Relaxed structures from a DFT study of these cases:
- Ni (Fm-3m)
- pseudomorphic Ni on Pt(110)

They can include metastable forms and reference structures, such as a clean host or a free molecule. Learned potentials proposed many of the starting structures, and made any amorphous part.

Whole layers (NiPt11, net moment 0.4 μB), relaxed in r2SCAN+rVV10 with the first 3 atoms held:
12
Lattice="2.7759 0 0 0 3.9257 0 0 0 35.9" pbc="T T F"
Pt 0 0 2
Pt 1.388 1.963 3.388
Pt 0 0 4.776
Pt 1.389 1.963 6.179
Pt 0.001 0 7.554
Pt 1.39 1.963 8.953
Pt 0.003 0 10.335
Pt 1.391 1.963 11.735
Pt 0.003 0 13.135
Pt 1.392 1.963 14.522
Pt 0.004 0 16.057
Ni 1.392 1.963 16.982

Whole layers (NiPt11, net moment 1.3 μB), relaxed in PBEsol with the first 3 atoms held:
12
Lattice="2.7707 0 0 0 3.9184 0 0 0 35.8332" pbc="T T F"
Pt 0 0 1.996
Pt 1.385 1.959 3.382
Pt 0 0 4.767
Pt 1.385 1.959 6.16
Pt 0 0 7.535
Pt 1.386 1.959 8.93
Pt 0.001 0 10.3
Pt 1.386 1.959 11.698
Pt 0.001 0 13.085
Pt 1.386 1.959 14.45
Pt 0.001 0 15.986
Ni 1.386 1.959 16.887

Whole layers (NiPt11, net moment 1.3 μB), relaxed in rev-vdW-DF2 with the first 3 atoms held:
12
Lattice="2.7964 0 0 0 3.9547 0 0 0 36.1653" pbc="T T F"
Pt 0 0 2.015
Pt 1.398 1.977 3.413
Pt 0 0 4.811
Pt 1.399 1.977 6.219
Pt 0.003 0 7.606
Pt 1.402 1.977 9.015
Pt 0.005 0 10.397
Pt 1.404 1.977 11.81
Pt 0.007 0 13.21
Pt 1.405 1.977 14.589
Pt 0.007 0 16.143
Ni 1.405 1.977 17.054

Whole layers (NiPt11, net moment 1.4 μB), relaxed in RPBE with the first 3 atoms held:
12
Lattice="2.8235 0 0 0 3.993 0 0 0 36.5153" pbc="T T F"
Pt 0 0 2.034
Pt 1.412 1.997 3.446
Pt 0 0 4.858
Pt 1.411 1.997 6.28
Pt 2.823 0 7.68
Pt 1.411 1.997 9.103
Pt 2.822 0 10.5
Pt 1.41 1.997 11.928
Pt 2.822 0 13.341
Pt 1.41 1.997 14.742
Pt 2.822 0 16.311
Ni 1.41 1.997 17.235

Whole layers (Ni2Pt11, net moment 4.8 μB), relaxed in r2SCAN+rVV10 with the first 3 atoms held:
13
Lattice="2.7759 0 0 0 3.9257 0 0 0 35.9" pbc="T T F"
Pt 0 0 2
Pt 1.388 1.963 3.388
Pt 0 0 4.776
Pt 1.388 1.963 6.179
Pt 0.001 0.001 7.556
Pt 1.389 1.964 8.95
Pt 0.002 3.925 10.34
Pt 1.39 1.961 11.727
Pt 0.003 3.924 13.145
Pt 1.391 1.965 14.502
Pt 0.004 0.021 16.047
Ni 1.392 1.969 17.012
Ni 1.39 0.019 18.27

Whole layers (Ni2Pt11, net moment 2.1 μB), relaxed in PBEsol with the first 3 atoms held:
13
Lattice="2.7707 0 0 0 3.9184 0 0 0 35.8332" pbc="T T F"
Pt 0 0 1.996
Pt 1.385 1.959 3.382
Pt 0 0 4.767
Pt 1.385 1.959 6.162
Pt 0 0 7.534
Pt 1.385 1.959 8.929
Pt 2.77 0 10.306
Pt 1.385 1.959 11.694
Pt 2.77 0 13.09
Pt 1.385 1.959 14.485
Pt 0 0 15.853
Ni 1.386 1.959 17.146
Ni 0 0.001 18.19

Whole layers (Ni2Pt11, net moment 2.1 μB), relaxed in rev-vdW-DF2 with the first 3 atoms held:
13
Lattice="2.7964 0 0 0 3.9547 0 0 0 36.1653" pbc="T T F"
Pt 0 0 2.015
Pt 1.398 1.977 3.413
Pt 0 0 4.811
Pt 1.399 1.977 6.221
Pt 0.002 0 7.605
Pt 1.401 1.977 9.014
Pt 0.003 0 10.404
Pt 1.402 1.977 11.805
Pt 0.006 0 13.215
Pt 1.408 1.977 14.623
Pt 0.011 0 16.009
Ni 1.405 1.978 17.31
Ni 0.002 0.002 18.373

Whole layers (Ni2Pt11, net moment 2.4 μB), relaxed in RPBE with the first 3 atoms held:
13
Lattice="2.8235 0 0 0 3.993 0 0 0 36.5153" pbc="T T F"
Pt 0 0 2.034
Pt 1.412 1.997 3.446
Pt 0 0 4.858
Pt 1.411 1.997 6.283
Pt 2.821 0 7.678
Pt 1.408 1.997 9.102
Pt 2.818 0 10.504
Pt 1.404 1.997 11.92
Pt 2.815 0 13.345
Pt 1.404 1.996 14.767
Pt 2.816 0 16.175
Ni 1.401 1.997 17.489
Ni 2.81 0 18.573

Whole layers (Ni2Pt11, net moment 4.1 μB), relaxed in r2SCAN+rVV10 with the first 3 atoms held:
13
Lattice="2.7759 0 0 0 3.9257 0 0 0 35.9" pbc="T T F"
Pt 0 0 2
Pt 1.388 1.963 3.388
Pt 0 0 4.776
Pt 1.388 1.963 6.18
Pt 0.001 0 7.551
Pt 1.389 1.963 8.952
Pt 0.002 0 10.332
Pt 1.391 1.963 11.722
Pt 0.003 0 13.127
Pt 1.391 1.963 14.524
Pt 0.003 0 15.891
Ni 0.003 1.963 17.506
Ni 1.391 0 17.945

Whole layers (Ni2Pt11, net moment 4.6 μB), relaxed in r2SCAN+rVV10 with the first 3 atoms held:
13
Lattice="2.7759 0 0 0 3.9257 0 0 0 35.9" pbc="T T F"
Pt 0 0 2
Pt 1.388 1.963 3.388
Pt 0 0 4.776
Pt 1.388 1.963 6.179
Pt 2.775 0 7.555
Pt 1.387 1.962 8.955
Pt 2.775 3.925 10.336
Pt 1.387 1.962 11.738
Pt 2.775 3.925 13.133
Pt 1.387 1.962 14.539
Pt 2.774 3.925 15.954
Ni 1.387 1.962 17.147
Ni 0 3.924 18.323

Whole layers (Ni3Pt11, net moment 2.9 μB), relaxed in PBEsol with the first 3 atoms held:
14
Lattice="2.7707 0 0 0 3.9184 0 0 0 35.8332" pbc="T T F"
Pt 0 0 1.996
Pt 1.385 1.959 3.382
Pt 0 0 4.767
Pt 1.385 1.959 6.16
Pt 2.77 0 7.536
Pt 1.384 1.959 8.926
Pt 2.769 0 10.307
Pt 1.384 1.959 11.694
Pt 2.769 0 13.098
Pt 1.384 1.959 14.456
Pt 2.768 0 15.961
Ni 1.382 1.959 16.934
Ni 1.38 0 18.292
Ni 2.766 1.959 18.824

Whole layers (Ni3Pt11, net moment 2.9 μB), relaxed in rev-vdW-DF2 with the first 3 atoms held:
14
Lattice="2.7964 0 0 0 3.9547 0 0 0 36.1653" pbc="T T F"
Pt 0 0 2.015
Pt 1.398 1.977 3.413
Pt 0 0 4.811
Pt 1.398 1.977 6.219
Pt 0 0 7.607
Pt 1.398 1.977 9.01
Pt 0 0 10.403
Pt 1.399 1.977 11.803
Pt 0.001 0 13.221
Pt 1.399 1.977 14.592
Pt 0 0 16.113
Ni 1.398 1.977 17.096
Ni 1.398 0 18.468
Ni 2.796 1.977 19.008

Whole layers (Ni3Pt11, net moment 3.3 μB), relaxed in RPBE with the first 3 atoms held:
14
Lattice="2.8235 0 0 0 3.993 0 0 0 36.5153" pbc="T T F"
Pt 0 0 2.034
Pt 1.412 1.997 3.446
Pt 0 0 4.858
Pt 1.412 1.997 6.281
Pt 0.001 0 7.681
Pt 1.414 1.997 9.099
Pt 0.003 0 10.505
Pt 1.415 1.997 11.919
Pt 0.004 0 13.351
Pt 1.417 1.997 14.738
Pt 0.004 0 16.273
Ni 1.416 1.997 17.277
Ni 1.415 0 18.669
Ni 0.003 1.997 19.229

Whole layers (Ni3Pt11, net moment 2.1 μB), relaxed in r2SCAN+rVV10 with the first 3 atoms held:
14
Lattice="2.7759 0 0 0 3.9257 0 0 0 35.9" pbc="T T F"
Pt 0 0 2
Pt 1.388 1.963 3.388
Pt 0 0 4.776
Pt 1.388 1.963 6.178
Pt 0 0 7.555
Pt 1.388 1.963 8.954
Pt 0 0 10.339
Pt 1.388 1.963 11.734
Pt 0 0 13.144
Pt 1.388 1.963 14.514
Pt 0 0 16.043
Ni 1.388 1.963 16.992
Ni 1.388 0 18.27
Ni 1.388 1.963 19.414

Whole layers (Ni3Pt11, net moment 5.2 μB), relaxed in r2SCAN+rVV10 with the first 3 atoms held:
14
Lattice="2.7759 0 0 0 3.9257 0 0 0 35.9" pbc="T T F"
Pt 0 0 2
Pt 1.388 1.963 3.388
Pt 0 0 4.776
Pt 1.388 1.963 6.178
Pt 0 0 7.55
Pt 1.388 1.963 8.951
Pt 0 0 10.327
Pt 1.388 1.963 11.721
Pt 0 3.925 13.113
Pt 1.388 1.962 14.525
Pt 0 3.925 15.862
Ni 0 1.962 17.411
Ni 1.388 3.925 18.01
Ni 1.388 1.962 19.354

Whole layers (Ni3Pt11, net moment 5.4 μB), relaxed in r2SCAN+rVV10 with the first 3 atoms held:
14
Lattice="2.7759 0 0 0 3.9257 0 0 0 35.9" pbc="T T F"
Pt 0 0 2
Pt 1.388 1.963 3.388
Pt 0 0 4.776
Pt 1.389 1.963 6.177
Pt 0.002 0 7.554
Pt 1.39 1.963 8.95
Pt 0.003 0 10.336
Pt 1.389 1.963 11.728
Pt 0.002 0 13.138
Pt 1.395 1.963 14.503
Pt 0.01 0 16.025
Ni 1.397 1.963 16.986
Ni 1.336 0 18.333
Ni 0 1.963 18.883

Whole layers (Ni3Pt11, net moment 5.4 μB), relaxed in r2SCAN+rVV10 with the first 3 atoms held:
14
Lattice="2.7759 0 0 0 3.9257 0 0 0 35.9" pbc="T T F"
Pt 0 0 2
Pt 1.388 1.963 3.388
Pt 0 0 4.776
Pt 1.388 1.963 6.179
Pt 0 0 7.552
Pt 1.388 1.963 8.953
Pt 0 0 10.332
Pt 1.388 1.963 11.73
Pt 0 0 13.117
Pt 1.388 1.963 14.56
Pt 0 0 15.846
Ni 0 1.963 17.195
Ni 0 0.001 18.536
Ni 1.388 1.963 19.02

Whole layers (Ni3Pt11, net moment 5.4 μB), relaxed in r2SCAN+rVV10 with the first 3 atoms held:
14
Lattice="2.7759 0 0 0 3.9257 0 0 0 35.9" pbc="T T F"
Pt 0 0 2
Pt 1.388 1.963 3.388
Pt 0 0 4.776
Pt 1.388 1.963 6.178
Pt 0 0 7.554
Pt 1.388 1.963 8.951
Pt 0.001 0 10.336
Pt 1.39 1.963 11.728
Pt 0.001 0 13.138
Pt 1.386 1.963 14.503
Pt 2.771 0 16.024
Ni 1.385 1.963 16.987
Ni 1.443 0 18.332
Ni 0.004 1.963 18.883

Whole layers (NiPt11, net moment 1.6 μB), relaxed in PBEsol with the first 3 atoms held:
12
Lattice="2.7707 0 0 0 3.9184 0 0 0 35.8332" pbc="T T F"
Pt 0 0 1.996
Pt 1.385 1.959 3.382
Pt 0 0 4.767
Pt 1.385 1.959 6.161
Pt 0 0 7.535
Pt 1.385 1.959 8.936
Pt 0 0 10.301
Pt 1.385 1.959 11.706
Pt 0 3.918 13.095
Pt 1.385 1.958 14.414
Ni 0 0.001 15.81
Pt 1.385 1.961 16.942

Whole layers (NiPt11, net moment 1.6 μB), relaxed in rev-vdW-DF2 with the first 3 atoms held:
12
Lattice="2.7964 0 0 0 3.9547 0 0 0 36.1653" pbc="T T F"
Pt 0 0 2.015
Pt 1.398 1.977 3.413
Pt 0 0 4.811
Pt 1.398 1.977 6.22
Pt 0 0 7.606
Pt 1.398 1.977 9.021
Pt 0 0 10.398
Pt 1.398 1.977 11.817
Pt 0 3.953 13.217
Pt 1.398 1.975 14.551
Ni 0 0.006 15.958
Pt 1.398 1.987 17.106

Whole layers (NiPt11, net moment 1.9 μB), relaxed in RPBE with the first 3 atoms held:
12
Lattice="2.8235 0 0 0 3.993 0 0 0 36.5153" pbc="T T F"
Pt 0 0 2.034
Pt 1.412 1.997 3.446
Pt 0 0 4.858
Pt 1.412 1.997 6.282
Pt 0 0.002 7.68
Pt 1.412 1.999 9.11
Pt 0.001 0.003 10.499
Pt 1.413 2 11.935
Pt 0.001 0.004 13.344
Pt 1.413 2.001 14.698
Ni 0.001 0.006 16.118
Pt 1.413 2.003 17.283

Whole layers (NiPt11, net moment 3.1 μB), relaxed in r2SCAN+rVV10 with the first 3 atoms held:
12
Lattice="2.7759 0 0 0 3.9257 0 0 0 35.9" pbc="T T F"
Pt 0 0 2
Pt 1.388 1.963 3.388
Pt 0 0 4.776
Pt 1.388 1.963 6.177
Pt 0 0.001 7.552
Pt 1.388 1.968 8.96
Pt 0 0.009 10.329
Pt 1.388 1.966 11.742
Pt 0 3.902 13.127
Pt 1.389 1.914 14.475
Ni 0.001 0.13 15.825
Pt 1.389 2.216 17.015
